Relaxed structures: P4/nmm TaMoN(001) on Pnma Ca2Si(100)

9 cells of TaMoN(001) on 2 of Ca2Si(100), with [010] along [001]; the film is strained by +4.4% and −2.4% in the plane and −0.5% along its normal. The learned potential PET-MAD placed the film on the substrate, for up to three pairs of terminations. DFT then relaxed up to 6 Å on each side of the interface, with the rest of the substrate held and the rest of the film rigid, and the same atoms of each slab alone.

The interface (48 Ca, 36 Mo, 36 N, 24 Si and 36 Ta atoms), relaxed in r2SCAN+rVV10:
180
Lattice="0 8.9982 0 -9.618 0 0 0 0 51.2" pbc="T T F"
Ca -8.418 7.293 6.854
Ca -3.609 7.293 6.854
Ca -8.423 3.648 7.327
Ca -3.614 3.648 7.327
Si -6.013 5.552 7.971
Si -1.204 5.552 7.971
Si -8.417 0.95 8.385
Si -3.608 0.95 8.385
Ca -6.011 8.471 9.023
Ca -1.202 8.471 9.023
Ca -6.009 2.896 9.909
Ca -1.2 2.896 9.909
Ca -8.412 6.114 10.271
Ca -3.603 6.114 10.271
Ca -8.416 0.677 11.35
Ca -3.607 0.677 11.35
Si -6.011 8.062 12.009
Si -1.202 8.062 12.009
Si -8.416 3.563 12.056
Si -3.607 3.563 12.056
Ca -6.011 5.175 12.758
Ca -1.202 5.175 12.758
Ca -6.011 1.607 13.785
Ca -1.202 1.607 13.785
Ca -8.416 7.391 14.075
Ca -3.607 7.391 14.075
Ca -8.416 3.823 15.102
Ca -3.607 3.823 15.102
Si -6.011 5.436 15.804
Si -1.202 5.436 15.804
Si -8.416 0.936 15.851
Si -3.607 0.936 15.851
Ca -6.011 8.322 16.553
Ca -1.202 8.322 16.553
Ca -6.011 2.892 17.579
Ca -1.202 2.892 17.579
Ca -8.416 6.106 17.87
Ca -3.607 6.106 17.87
Ca -8.416 0.676 18.897
Ca -3.607 0.676 18.897
Si -8.416 3.563 19.646
Si -3.607 3.563 19.646
Si -6.011 8.062 19.599
Si -1.202 8.062 19.599
Ca -6.011 5.175 20.348
Ca -1.202 5.175 20.348
Ca -6.011 1.607 21.374
Ca -1.202 1.607 21.374
Ca -8.416 7.391 21.665
Ca -3.607 7.391 21.665
Ca -8.416 3.823 22.692
Ca -3.607 3.823 22.692
Si -8.415 0.93 23.4
Si -6.011 5.436 23.394
Si -1.202 5.436 23.394
Si -3.607 1.018 23.525
Ca -5.94 8.286 24.163
Ca -1.272 8.286 24.163
Ca -5.984 2.863 25.105
Ca -1.228 2.863 25.105
Ca -8.415 6.039 25.494
Ca -3.606 6.05 25.849
Ca -8.415 0.419 26.353
Ca -3.606 0.507 26.721
Si -6.014 7.96 27.122
Si -1.198 7.96 27.122
Si -8.415 3.416 27.215
Si -3.606 3.464 27.894
Ca -6.279 5.252 28.286
Ca -0.932 5.252 28.286
Ca -6.3 1.792 28.489
Ca -0.912 1.793 28.489
N -6.772 5.117 30.666
N -0.437 5.117 30.666
N -6.789 2.091 30.751
N -0.42 2.091 30.751
N -3.604 5.177 30.822
N -6.792 8.115 30.842
N -0.416 8.115 30.842
N -3.604 2.037 30.858
N -3.605 8.1 30.875
Ta -8.414 3.625 30.962
Ta -5.08 3.604 31.032
Ta -2.13 3.604 31.032
Ta -8.414 0.538 31.14
Ta -8.414 6.647 31.092
Ta -5.206 6.637 31.134
Ta -2.003 6.638 31.134
Ta -5.172 0.575 31.188
Ta -2.036 0.574 31.188
Mo -6.82 2.127 32.898
Mo -0.389 2.127 32.898
Mo -6.816 5.095 32.862
Mo -0.393 5.094 32.862
Mo -3.605 2.119 32.994
Mo -3.605 5.105 32.962
Mo -6.808 8.101 32.987
Mo -3.605 8.097 33.01
Mo -0.401 8.101 32.987
Mo -8.414 0.622 34.405
Mo -5.222 0.62 34.42
Mo -1.987 0.62 34.42
Mo -8.414 3.614 34.386
Mo -5.231 3.612 34.401
Mo -1.978 3.612 34.401
Mo -8.414 6.59 34.398
Mo -5.221 6.592 34.413
Mo -1.988 6.592 34.413
Ta -6.811 2.108 36.243
Ta -3.605 2.108 36.243
Ta -0.399 2.108 36.243
Ta -6.811 5.108 36.243
Ta -3.605 5.108 36.243
Ta -0.399 5.108 36.243
Ta -6.811 8.107 36.243
Ta -3.605 8.107 36.243
Ta -0.399 8.107 36.243
N -8.414 0.608 36.576
N -5.208 0.608 36.576
N -2.002 0.608 36.576
N -8.414 3.608 36.576
N -5.208 3.608 36.576
N -2.002 3.608 36.576
N -8.414 6.607 36.576
N -5.208 6.607 36.576
N -2.002 6.607 36.576
N -6.811 2.108 38.48
N -3.605 2.108 38.48
N -0.399 2.108 38.48
N -6.811 5.108 38.48
N -3.605 5.108 38.48
N -0.399 5.108 38.48
N -6.811 8.107 38.48
N -3.605 8.107 38.48
N -0.399 8.107 38.48
Ta -8.414 0.609 38.812
Ta -5.208 0.609 38.812
Ta -2.002 0.609 38.812
Ta -8.414 3.608 38.812
Ta -5.208 3.608 38.812
Ta -2.002 3.608 38.812
Ta -8.414 6.607 38.812
Ta -5.208 6.607 38.812
Ta -2.002 6.607 38.812
Mo -6.818 2.105 40.646
Mo -3.612 2.105 40.646
Mo -0.406 2.105 40.646
Mo -6.818 5.104 40.646
Mo -3.612 5.104 40.646
Mo -0.406 5.104 40.646
Mo -6.818 8.104 40.646
Mo -3.612 8.104 40.646
Mo -0.406 8.104 40.646
Mo -8.419 0.605 42.118
Mo -5.213 0.605 42.118
Mo -2.007 0.605 42.118
Mo -8.419 3.604 42.118
Mo -5.213 3.604 42.118
Mo -2.007 3.604 42.118
Mo -8.419 6.604 42.118
Mo -5.213 6.604 42.118
Mo -2.007 6.604 42.118
Ta -6.814 2.103 43.936
Ta -3.608 2.103 43.936
Ta -0.402 2.103 43.936
Ta -6.814 5.102 43.936
Ta -3.608 5.102 43.936
Ta -0.402 5.102 43.936
Ta -6.814 8.102 43.936
Ta -3.608 8.102 43.936
Ta -0.402 8.102 43.936
N -8.418 0.603 44.294
N -5.212 0.603 44.294
N -2.006 0.603 44.294
N -8.418 3.602 44.294
N -5.212 3.602 44.294
N -2.006 3.602 44.294
N -8.418 6.601 44.294
N -5.212 6.601 44.294
N -2.006 6.601 44.294

The strained slab of P4/nmm TaMoN(001) alone (36 Mo, 36 N and 36 Ta atoms), relaxed in r2SCAN+rVV10:
108
Lattice="0 8.9982 0 -9.618 0 0 0 0 26.88" pbc="T T F"
N -6.806 2.076 6.672
N -3.6 2.077 6.672
N -0.394 2.076 6.672
N -6.806 5.076 6.672
N -3.6 5.076 6.672
N -0.394 5.076 6.672
N -6.806 8.075 6.672
N -3.6 8.075 6.672
N -0.394 8.075 6.672
Ta -8.408 0.577 7.043
Ta -5.202 0.577 7.043
Ta -1.996 0.578 7.043
Ta -8.408 3.576 7.043
Ta -5.202 3.577 7.043
Ta -1.996 3.577 7.043
Ta -8.409 6.575 7.043
Ta -5.203 6.576 7.043
Ta -1.997 6.576 7.043
Mo -6.807 2.077 8.85
Mo -3.601 2.077 8.85
Mo -0.395 2.077 8.85
Mo -6.807 5.076 8.85
Mo -3.601 5.076 8.85
Mo -0.395 5.076 8.85
Mo -6.807 8.076 8.85
Mo -3.601 8.076 8.85
Mo -0.395 8.076 8.85
Mo -8.41 0.578 10.322
Mo -5.204 0.578 10.322
Mo -1.998 0.578 10.322
Mo -8.409 3.577 10.322
Mo -5.204 3.577 10.322
Mo -1.998 3.577 10.322
Mo -8.409 6.576 10.322
Mo -5.203 6.577 10.322
Mo -1.998 6.577 10.322
Ta -6.806 2.078 12.156
Ta -3.6 2.078 12.156
Ta -0.395 2.078 12.156
Ta -6.806 5.077 12.156
Ta -3.6 5.077 12.156
Ta -0.395 5.077 12.156
Ta -6.806 8.077 12.156
Ta -3.6 8.077 12.156
Ta -0.395 8.077 12.156
N -8.41 0.578 12.488
N -5.204 0.578 12.488
N -1.998 0.578 12.488
N -8.41 3.577 12.488
N -5.204 3.577 12.488
N -1.998 3.577 12.488
N -8.41 6.577 12.488
N -5.204 6.577 12.488
N -1.998 6.577 12.488
N -6.807 2.078 14.393
N -3.601 2.078 14.393
N -0.395 2.078 14.393
N -6.807 5.077 14.393
N -3.601 5.077 14.393
N -0.395 5.077 14.393
N -6.807 8.077 14.393
N -3.601 8.077 14.393
N -0.395 8.077 14.393
Ta -8.41 0.578 14.725
Ta -5.204 0.578 14.725
Ta -1.998 0.578 14.725
Ta -8.41 3.578 14.725
Ta -5.204 3.578 14.725
Ta -1.998 3.578 14.725
Ta -8.41 6.577 14.725
Ta -5.204 6.577 14.725
Ta -1.998 6.577 14.725
Mo -6.814 2.075 16.559
Mo -3.608 2.075 16.559
Mo -0.402 2.075 16.559
Mo -6.814 5.074 16.559
Mo -3.608 5.074 16.559
Mo -0.402 5.074 16.559
Mo -6.814 8.073 16.559
Mo -3.608 8.073 16.559
Mo -0.402 8.073 16.559
Mo -8.415 0.574 18.03
Mo -5.209 0.574 18.03
Mo -2.003 0.574 18.03
Mo -8.415 3.574 18.03
Mo -5.209 3.574 18.03
Mo -2.003 3.574 18.03
Mo -8.415 6.573 18.03
Mo -5.209 6.573 18.03
Mo -2.003 6.573 18.03
Ta -6.809 2.072 19.849
Ta -3.603 2.072 19.849
Ta -0.397 2.072 19.849
Ta -6.809 5.072 19.849
Ta -3.603 5.072 19.849
Ta -0.397 5.072 19.849
Ta -6.809 8.071 19.849
Ta -3.603 8.071 19.849
Ta -0.397 8.071 19.849
N -8.414 0.572 20.206
N -5.207 0.572 20.206
N -2.002 0.572 20.206
N -8.414 3.571 20.206
N -5.207 3.571 20.206
N -2.002 3.571 20.206
N -8.414 6.571 20.206
N -5.207 6.571 20.206
N -2.002 6.571 20.206
